Relaxed structures: R-3c LaAlO3(11-20) on Fm-3m BaF2(110)

2 cells of LaAlO3(11-20) on 3 of BaF2(110), with [2-201] along [1-1-2]; the film is strained by −0.1% and −0.4% in the plane and +0.2% along its normal. The learned potential PET-MAD placed the film on the substrate, for up to three pairs of terminations. DFT then relaxed up to 6 Å on each side of the interface, with the rest of the substrate held and the rest of the film rigid, and the same atoms of each slab alone.

The strained slab of R-3c LaAlO3(11-20) alone (28 Al, 28 La and 84 O atoms), relaxed in r2SCAN+rVV10:
140
Lattice="4.3524 6.1552 0 -8.7048 6.1552 0 0 0 32" pbc="T T F"
O 2.915 7.169 6.922
O -1.437 10.246 6.922
O 0.711 4.067 6.956
O -3.641 7.145 6.956
O 0.342 6.662 7.76
O -4.01 9.74 7.76
La 0.435 1.971 7.884
O -1.799 3.548 7.931
La -3.917 5.048 7.884
La 2.614 5.055 7.854
O -6.152 6.626 7.931
La -1.738 8.132 7.854
Al -0.472 4.958 8.026
Al -4.824 8.036 8.026
Al 1.684 7.982 8.01
Al -2.668 11.06 8.01
O -1.737 5.878 9.116
O -6.09 8.956 9.116
O 0.417 8.853 9.168
O -3.935 11.931 9.168
O 2.519 7.295 9.442
O -1.834 10.372 9.442
O 0.421 4.41 9.493
O -3.931 7.488 9.493
O 0.461 1.957 10.491
O -3.891 5.034 10.491
La -1.721 3.486 10.631
Al 1.561 3.478 10.628
La -6.074 6.564 10.631
Al -2.792 6.556 10.628
Al 3.736 6.572 10.629
Al -0.617 9.65 10.629
La 0.445 6.596 10.657
La -3.907 9.673 10.657
O 2.692 4.992 10.751
O -1.66 8.07 10.751
O -1.696 5.657 11.882
O -6.048 8.734 11.882
O -1.638 1.247 12.001
O -3.814 2.797 11.96
O -5.99 4.324 12.001
O -8.167 5.875 11.96
O 0.502 4.127 12.081
O -3.85 7.205 12.081
O 0.468 6.566 13.17
O -3.884 9.643 13.17
La 0.471 1.949 13.321
La -3.882 5.026 13.321
Al -0.619 5.026 13.318
La 2.647 5.027 13.317
Al -4.971 8.104 13.318
La -1.705 8.104 13.317
Al 1.557 8.104 13.318
Al -2.795 11.182 13.318
O -1.707 3.487 13.463
O -6.059 6.565 13.463
O -1.692 5.909 14.601
O 2.628 7.223 14.605
O -6.044 8.986 14.601
O -1.725 10.301 14.605
O 0.486 4.372 14.715
O -3.867 7.45 14.715
O 0.451 8.761 14.711
O -3.901 11.839 14.711
O 0.468 1.95 15.851
O -3.884 5.027 15.851
La -1.705 3.488 15.998
Al 1.558 3.488 15.999
La -6.058 6.566 15.998
Al -2.795 6.565 15.999
La 0.471 6.565 16.002
Al 3.733 6.565 15.999
La -3.882 9.643 16.002
Al -0.619 9.643 15.999
O 2.645 5.026 16.144
O -1.707 8.104 16.144
O -1.692 1.292 17.282
O -6.044 4.37 17.282
O -1.725 5.684 17.286
O -6.077 8.762 17.286
O -3.867 2.834 17.396
O 0.451 4.145 17.392
O -8.219 5.911 17.396
O -3.901 7.222 17.392
O 0.468 6.566 18.532
O -3.884 9.643 18.532
La 0.471 1.949 18.683
La -3.882 5.026 18.683
Al -0.619 5.026 18.68
La 2.647 5.027 18.679
Al -4.971 8.104 18.68
La -1.705 8.104 18.679
Al 1.557 8.104 18.68
Al -2.795 11.182 18.68
O -1.707 3.487 18.825
O -6.059 6.565 18.825
O 2.675 7.21 19.912
O -1.677 10.288 19.912
O 0.53 4.326 19.994
O -1.65 5.875 20.021
O -3.822 7.404 19.994
O -6.002 8.953 20.021
O 0.475 8.743 20.101
O -3.877 11.821 20.101
O 0.511 1.918 21.242
O -3.842 4.996 21.242
La -1.729 3.525 21.329
La -6.081 6.603 21.329
Al 1.558 3.494 21.36
Al -2.794 6.572 21.36
La 0.454 6.566 21.354
Al 3.734 6.558 21.362
La -3.898 9.644 21.354
Al -0.618 9.636 21.362
O 2.631 5.038 21.484
O -1.721 8.115 21.484
O -1.76 1.33 22.499
O -6.112 4.408 22.499
O 0.346 4.217 22.551
O -4.006 7.295 22.551
O -1.755 5.779 22.804
O -6.108 8.856 22.804
O -3.919 2.801 22.867
O -8.271 5.879 22.867
Al -2.657 1.888 23.965
Al -0.498 4.913 23.982
Al -7.01 4.965 23.965
Al -4.851 7.99 23.982
La 0.428 1.989 24.11
La -3.924 5.067 24.11
La 2.599 5.064 24.089
O 0.372 6.627 24.068
La -1.753 8.141 24.089
O -3.98 9.704 24.068
O -1.841 3.592 24.235
O -6.193 6.67 24.235
O 2.891 7.147 25.038
O -1.461 10.225 25.038
O 0.743 4.086 25.073
O -3.61 7.164 25.073
